Relaxed crystal structures

Ta3W4B2 (Cmmm), relaxed in r2SCAN:
{"group": "Cmmm", "cell": {"a": 3.177, "b": 24.675, "c": 3.228}, "sites": [["Ta", "2a", 0, 0, 0], ["W", "4j", 0, 0.4329, 0.5], ["W", "4i", 0, 0.1284, 0], ["Ta", "4j", 0, 0.3023, 0.5], ["B", "4i", 0, 0.229, 0]]}

Ta5W4B2 (Cmmm), relaxed in r2SCAN:
{"group": "Cmmm", "cell": {"a": 3.188, "b": 31.279, "c": 3.247}, "sites": [["Ta", "2a", 0, 0, 0], ["W", "4j", 0, 0.4481, 0.5], ["Ta", "4i", 0, 0.1038, 0], ["W", "4j", 0, 0.3448, 0.5], ["Ta", "4i", 0, 0.2084, 0], ["B", "4j", 0, 0.2665, 0.5]]}

Ta3W2Al (P4/mmm), relaxed in r2SCAN:
{"group": "P4/mmm", "cell": {"a": 3.3, "c": 9.254}, "sites": [["Al", "1a", 0, 0, 0], ["Ta", "2h", 0.5, 0.5, 0.1668], ["W", "2g", 0, 0, 0.3245], ["Ta", "1d", 0.5, 0.5, 0.5]]}

Ta5Mo4B2 (Cmmm), relaxed in r2SCAN:
{"group": "Cmmm", "cell": {"a": 3.188, "b": 31.188, "c": 3.234}, "sites": [["Ta", "2a", 0, 0, 0], ["Mo", "4j", 0, 0.4481, 0.5], ["Ta", "4i", 0, 0.1035, 0], ["Mo", "4j", 0, 0.345, 0.5], ["Ta", "4i", 0, 0.208, 0], ["B", "4j", 0, 0.2663, 0.5]]}

TiTa5W5B2 (Amm2), relaxed in r2SCAN:
{"group": "Amm2", "cell": {"a": 3.238, "b": 3.174, "c": 37.718}, "sites": [["W", "2a", 0, 0, 0], ["W", "2a", 0, 0, 0.0863], ["W", "2a", 0, 0, 0.9138], ["W", "2a", 0, 0, 0.1722], ["W", "2a", 0, 0, 0.8281], ["B", "2a", 0, 0, 0.2379], ["B", "2a", 0, 0, 0.7644], ["Ta", "2b", 0.5, 0, 0.5431], ["Ta", "2b", 0.5, 0, 0.457], ["Ta", "2b", 0.5, 0, 0.6296], ["Ta", "2b", 0.5, 0, 0.3705], ["Ta", "2b", 0.5, 0, 0.7166], ["Ti", "2b", 0.5, 0, 0.2849]]}

Ta5W2Mo2B2 (Cmmm), relaxed in r2SCAN:
{"group": "Cmmm", "cell": {"a": 3.187, "b": 31.268, "c": 3.239}, "sites": [["Ta", "2a", 0, 0, 0], ["W", "4j", 0, 0.4481, 0.5], ["Ta", "4i", 0, 0.1041, 0], ["Mo", "4j", 0, 0.3448, 0.5], ["Ta", "4i", 0, 0.2081, 0], ["B", "4j", 0, 0.2663, 0.5]]}

Ta3W2B (Cmcm), relaxed in r2SCAN:
{"group": "Cmcm", "cell": {"a": 3.249, "b": 34.666, "c": 3.193}, "sites": [["Ta", "4c", 0, 0.0375, 0.25], ["W", "4c", 0, 0.4146, 0.25], ["Ta", "4c", 0, 0.1319, 0.25], ["W", "4c", 0, 0.3211, 0.25], ["Ta", "4c", 0, 0.2249, 0.25], ["B", "4c", 0, 0.4851, 0.25]]}

Ta5W4B2 (Pmmn), relaxed in r2SCAN:
{"group": "Pmmn", "origin": 2, "cell": {"a": 3.243, "b": 3.189, "c": 31.273}, "sites": [["Ta", "2a", 0.25, 0.25, 0.0288], ["B", "2a", 0.25, 0.25, 0.9475], ["Ta", "2b", 0.25, 0.75, 0.111], ["B", "2b", 0.25, 0.75, 0.914], ["W", "2b", 0.25, 0.75, 0.8357], ["W", "2b", 0.25, 0.75, 0.7325], ["W", "2b", 0.25, 0.75, 0.6286], ["W", "2b", 0.25, 0.75, 0.5242], ["Ta", "2b", 0.25, 0.75, 0.2157], ["Ta", "2b", 0.25, 0.75, 0.3196], ["Ta", "2b", 0.25, 0.75, 0.4226]]}

Ta5W4B2 (P4/mbm), relaxed in r2SCAN:
{"group": "P4/mbm", "cell": {"a": 6.286, "c": 16.57}, "sites": [["Ta", "4g", 0.1804, 0.6804, 0], ["W", "4e", 0, 0, 0.0965], ["B", "8k", 0.3955, 0.8955, 0.0971], ["Ta", "8k", 0.2046, 0.7046, 0.1943], ["W", "4e", 0, 0, 0.296], ["W", "4f", 0, 0.5, 0.3074], ["Ta", "8k", 0.2451, 0.7451, 0.4], ["W", "2b", 0, 0, 0.5], ["W", "2c", 0, 0.5, 0.5]]}

Ta5W4B2 (Cmmm), no spin, relaxed in r2SCAN:
{"group": "Cmmm", "cell": {"a": 3.183, "b": 31.491, "c": 3.236}, "sites": [["Ta", "2a", 0, 0, 0], ["Ta", "4j", 0, 0.4455, 0.5], ["W", "4i", 0, 0.1069, 0], ["W", "4j", 0, 0.345, 0.5], ["Ta", "4i", 0, 0.2091, 0], ["B", "4j", 0, 0.2665, 0.5]]}
